Relaxed point defects in Mn2AlSc3O8 (P4332)

Each is one defect in a periodic cell, named by the atoms that it adds and removes. Nearby atoms may have rearranged, and its site needn't be the most stable one. Unless it was free, the lattice is the bulk crystal's, which may come from another functional.

One O vacancy (Al8Mn16O63Sc24), relaxed in r2SCANh:
111
Lattice="-8.6528 -8.6528 0 0 8.6528 8.6528 -8.6528 0 -8.6528" pbc="T T T"
Mn -17.303 -8.65 -8.65
Mn -12.988 -4.338 -8.625
Mn -10.82 -2.168 -6.494
Mn -15.036 -6.384 -6.384
Sc -9.655 1.086 -5.484
Sc -11.783 -5.356 -5.42
Sc -14.073 -3.13 -5.356
Al -7.571 -1.076 -5.412
O -9.508 -1.011 -5.393
O -7.588 0.858 -5.347
O -11.996 -3.294 -5.197
Mn -12.991 -8.625 -4.335
Mn -17.278 -4.335 -4.338
O -7.65 -1.062 -3.478
O -9.622 0.963 -3.363
O -11.947 -5.197 -3.343
O -13.85 -3.343 -3.294
Al -11.911 -3.259 -3.259
Sc -9.743 -1.151 -3.32
Sc -7.507 1.013 -3.254
O -9.98 -3.236 -3.187
O -11.84 -1.327 -3.236
Sc -14.009 -5.42 -3.13
O -7.458 3.129 -3.109
O -5.433 1.151 -2.995
Mn -10.821 -6.494 -2.167
Mn -15.147 -2.167 -2.168
Mn -6.493 -2.165 -2.167
Mn -10.82 2.16 -2.165
O -11.888 -3.187 -1.327
O -9.858 -1.205 -1.205
Sc -11.973 -1.09 -1.151
O -7.344 1.098 -1.152
Sc -9.804 -3.32 -1.09
Sc -3.313 -1.086 -1.149
O -12.13 1.003 -1.062
O -3.477 1.008 -1.059
Al -14.065 1.082 -1.076
Al -5.413 1.073 -1.074
O -5.48 3.015 -1.089
Sc -9.802 5.34 -1.086
Sc -7.567 -5.484 -1.002
O -7.689 -3.363 -0.969
O -14.045 -0.856 -1.011
O -5.39 -0.854 -1.009
Sc -7.58 3.169 -1.004
O -7.684 5.289 -0.967
O -9.664 -5.393 -0.856
O -9.662 3.263 -0.854
Mn -8.661 -0.008 -0.008
Mn -4.322 4.331 0.015
O -5.338 1.066 0.85
O -13.999 1.065 0.858
O -9.715 -3.478 1.003
O -12.016 -0.969 0.963
O -3.364 -0.967 0.969
Sc -11.907 1.146 1.013
Sc -3.243 1.147 1.016
O -9.712 5.176 1.008
Al -9.728 -5.412 1.082
O -7.795 -5.347 1.065
Sc -7.639 -3.254 1.146
Sc -14.136 -1.002 1.086
Sc -5.484 -1.004 1.073
O -9.805 1.309 1.098
O -1.157 1.31 1.098
Al -9.727 3.24 1.073
O -7.803 3.314 1.066
Sc -7.636 5.41 1.147
O -5.524 -3.109 1.195
O -11.648 3.219 1.151
O -3.012 3.223 1.156
O -5.523 5.526 1.197
O -7.555 -1.152 1.309
O -7.555 7.495 1.31
Mn -10.818 -2.167 2.16
Mn -6.486 2.167 2.167
O -9.741 3.173 3.015
O -1.1 3.175 3.014
O -11.762 1.195 3.129
O -3.127 1.197 3.13
O -7.502 -2.995 3.219
Al -7.58 -1.074 3.24
O -5.638 -1.089 3.173
Sc -9.656 1.073 3.169
Sc -3.174 3.311 3.248
O -7.497 5.641 3.223
O -5.638 7.552 3.175
O -9.507 -1.009 3.263
O -7.587 0.85 3.314
Sc -5.405 5.479 3.311
O -5.292 3.361 3.361
O -3.315 5.387 3.475
Mn -4.322 0.015 4.331
Mn -8.637 4.331 4.331
O -7.645 -1.059 5.176
Sc -9.739 -1.149 5.34
O -9.62 0.969 5.289
O -3.266 3.475 5.338
Sc -7.505 1.016 5.41
O -5.178 5.338 5.387
Al -3.244 5.409 5.409
O -3.178 7.346 5.426
O -7.456 3.13 5.526
Sc -5.342 3.248 5.479
O -1.307 5.426 5.475
O -5.43 1.156 5.641
O -3.227 5.475 7.346
O -7.342 1.098 7.495
O -1.198 7.455 7.455
O -5.478 3.014 7.552
